Relaxed point defects in TcMo3V4 (Pmmm)

Each is one defect in a periodic cell, named by the atoms that it adds and removes. Nearby atoms may have rearranged, and its site needn't be the most stable one. Unless it was free, the lattice is the bulk crystal's, which may come from another functional.

One V vacancy (Mo24Tc8V31, net moment 0.9 μB), relaxed in r2SCAN:
63
Lattice="0 0 -9.8426 9.7079 0 4.9213 0 -9.7114 -4.9213" pbc="T T T"
Mo 0.006 -7.287 -11.064
Mo 4.848 -7.287 -11.064
V 2.427 -8.476 -9.843
V 7.302 -8.546 -9.843
V 2.427 -6.05 -9.843
Tc 0.017 -4.85 -9.843
Tc 4.837 -4.85 -9.843
V 2.427 -3.622 -9.843
Mo 0.006 -7.287 -8.621
Mo 4.848 -7.287 -8.621
Mo 9.672 -7.27 -8.608
Mo 0.024 -2.412 -8.62
Mo 7.281 -7.284 -7.382
V 1.24 -4.89 -7.381
V 3.614 -4.89 -7.381
V 6.056 -4.858 -7.383
V 8.506 -4.858 -7.381
Mo 2.427 -2.435 -7.406
Mo 7.281 -2.442 -7.382
Mo 2.427 -7.382 -7.293
V 1.185 -0.043 -7.307
V 3.669 -0.043 -7.307
Mo 4.889 -7.27 -6.156
Mo 0.004 -2.449 -6.15
Mo 4.85 -2.449 -6.15
Tc 0.046 -9.664 -4.921
Tc 4.808 -9.664 -4.921
V 7.26 -8.546 -4.921
V 2.427 -6.15 -4.921
V 7.289 -6.047 -4.921
Tc 0.002 -4.858 -4.921
Tc 4.852 -4.858 -4.921
V 2.427 -3.717 -4.921
V 7.303 -3.666 -4.921
V 2.427 -1.235 -4.921
V 7.301 -1.222 -4.921
Tc 4.867 -0.01 -4.921
Mo 4.889 -7.27 -3.687
Mo 0.004 -2.449 -3.693
Mo 4.85 -2.449 -3.693
Mo 2.427 -7.382 -2.549
Mo 7.281 -7.284 -2.461
V 1.24 -4.89 -2.462
V 3.614 -4.89 -2.462
V 6.056 -4.858 -2.459
V 8.506 -4.858 -2.462
Mo 7.281 -2.442 -2.461
V 1.185 -0.043 -2.536
V 3.669 -0.043 -2.536
V 6.091 -0.01 -2.477
Mo 2.427 -2.435 -2.436
V 8.471 -0.01 -2.444
Mo 9.672 -7.27 -1.234
Mo 0.024 -2.412 -1.223
Mo 4.83 -2.412 -1.223
V 7.273 -6.047 0
V 7.259 -3.666 0
V 7.26 -1.222 0
V 2.427 -0.896 0
Tc 9.695 -0.01 0
Mo 4.83 -2.412 1.223
V 8.471 -0.01 2.444
V 6.091 -0.01 2.477

One Mo vacancy (Mo23Tc8V32), relaxed in r2SCAN:
63
Lattice="0 0 -9.8426 9.7079 0 4.9213 0 -9.7114 -4.9213" pbc="T T T"
Tc 0 -9.584 -14.627
V 3.625 -9.701 -12.303
Mo 0 -7.284 -11.163
Mo 4.788 -7.284 -11.103
Mo 0 -2.367 -11.034
Tc 4.837 -9.709 -9.854
V 7.216 -8.558 -9.921
V 2.406 -8.491 -9.893
V 2.406 -6.076 -9.893
Tc 0 -4.851 -9.815
V 2.42 -3.67 -9.835
Mo 0 -7.284 -8.564
Mo 4.898 -7.284 -8.632
Mo 0 -2.424 -8.591
Mo 7.489 -7.284 -7.555
V 3.642 -9.701 -7.397
V 6.083 -9.701 -7.382
Mo 2.432 -7.284 -7.4
V 3.642 -4.866 -7.397
V 6.083 -4.866 -7.382
Mo 2.426 -2.448 -7.371
V 1.204 -9.68 -7.343
V 1.204 -4.888 -7.343
V 8.462 -4.794 -7.311
V 1.246 -0.061 -7.311
Mo 4.92 -7.284 -6.181
Mo 0 -2.489 -6.112
Mo 4.854 -2.428 -6.15
Mo 0 -7.284 -5.896
V 2.492 -8.558 -4.999
V 7.302 -8.491 -4.971
V 7.302 -6.076 -4.971
V 2.492 -6.009 -4.999
Tc 4.871 -9.709 -4.933
Tc 4.871 -4.858 -4.933
V 2.428 -3.652 -4.912
V 7.288 -3.67 -4.913
V 2.42 -1.186 -4.913
V 7.28 -1.203 -4.912
Tc 0 -0.004 -4.894
Tc 0 -4.983 -4.784
Mo 4.81 -7.284 -3.711
Mo 0 -2.432 -3.67
Mo 4.854 -2.428 -3.696
Mo 2.218 -7.284 -2.634
V 6.066 -9.701 -2.475
Mo 7.276 -7.284 -2.479
V 3.625 -4.866 -2.461
V 6.066 -4.866 -2.475
V 8.504 -9.68 -2.422
V 8.504 -4.888 -2.422
V 1.246 -4.794 -2.39
Mo 2.426 -2.408 -2.45
Mo 7.282 -2.448 -2.45
V 8.462 -0.061 -2.39
Mo 4.854 -2.428 -1.228
V 7.216 -6.009 -0.078
Tc 4.837 -4.858 -0.012
V 7.28 -3.652 0.009
V 2.428 -1.203 0.009
V 7.288 -1.186 0.008
Mo 4.854 -2.428 1.225
Mo 7.282 -2.408 2.472

One Tc vacancy (Mo24Tc7V32), relaxed in r2SCAN:
63
Lattice="0 0 -9.8426 9.7079 0 4.9213 0 -9.7114 -4.9213" pbc="T T T"
Mo 0 -7.275 -11.115
Tc 0 -4.739 -10.002
Tc 0 -9.705 -9.908
V 2.422 -8.528 -9.878
V 7.268 -8.509 -9.87
V 2.43 -6.062 -9.87
V 2.495 -3.716 -9.775
Mo 0 -2.477 -8.846
Mo 0 -7.224 -8.673
Mo 4.853 -7.291 -8.635
V 1.264 -9.641 -7.523
V 8.455 -4.916 -7.471
V 1.201 -0.035 -7.452
Mo 2.427 -7.267 -7.412
Mo 7.282 -7.309 -7.414
V 3.644 -4.855 -7.382
V 6.082 -4.856 -7.396
V 1.205 -4.833 -7.433
Mo 2.44 -2.437 -7.377
V 3.647 -0.018 -7.394
Mo 7.497 -2.423 -7.216
Mo 0 -7.308 -6.188
Mo 4.856 -7.29 -6.168
Mo 0 -2.436 -6.201
Mo 4.897 -2.438 -6.151
V 7.286 -8.528 -4.957
Tc 0 -4.86 -4.964
V 2.439 -8.509 -4.949
V 7.278 -6.062 -4.949
V 2.421 -6.044 -4.944
Tc 4.836 -4.861 -4.924
V 7.213 -3.716 -4.854
V 2.405 -3.644 -4.886
V 2.401 -1.23 -4.894
V 7.185 -1.168 -4.855
Tc 4.828 -0.01 -4.935
Mo 0 -7.34 -3.748
Mo 4.855 -7.291 -3.714
Mo 4.779 -2.438 -3.679
Mo 0 -2.418 -3.607
V 8.443 -9.641 -2.602
V 1.253 -4.916 -2.55
Mo 2.426 -7.309 -2.493
Mo 7.281 -7.267 -2.491
V 3.626 -4.856 -2.475
V 6.064 -4.855 -2.461
V 8.503 -4.833 -2.512
Mo 7.267 -2.437 -2.455
V 3.635 -0.015 -2.487
V 6.061 -0.018 -2.473
V 8.507 -0.035 -2.531
Mo 2.211 -2.423 -2.294
Mo 4.852 -7.29 -1.247
Mo 4.811 -2.438 -1.23
Mo 0 -0.191 -0.21
V 7.286 -6.044 -0.023
Tc 4.872 -4.861 -0.003
V 7.303 -3.644 0.035
V 7.306 -1.23 0.027
Tc 4.879 -0.01 -0.013
V 2.523 -1.168 0.067
Mo 4.929 -2.438 1.242
V 6.073 -0.015 2.434
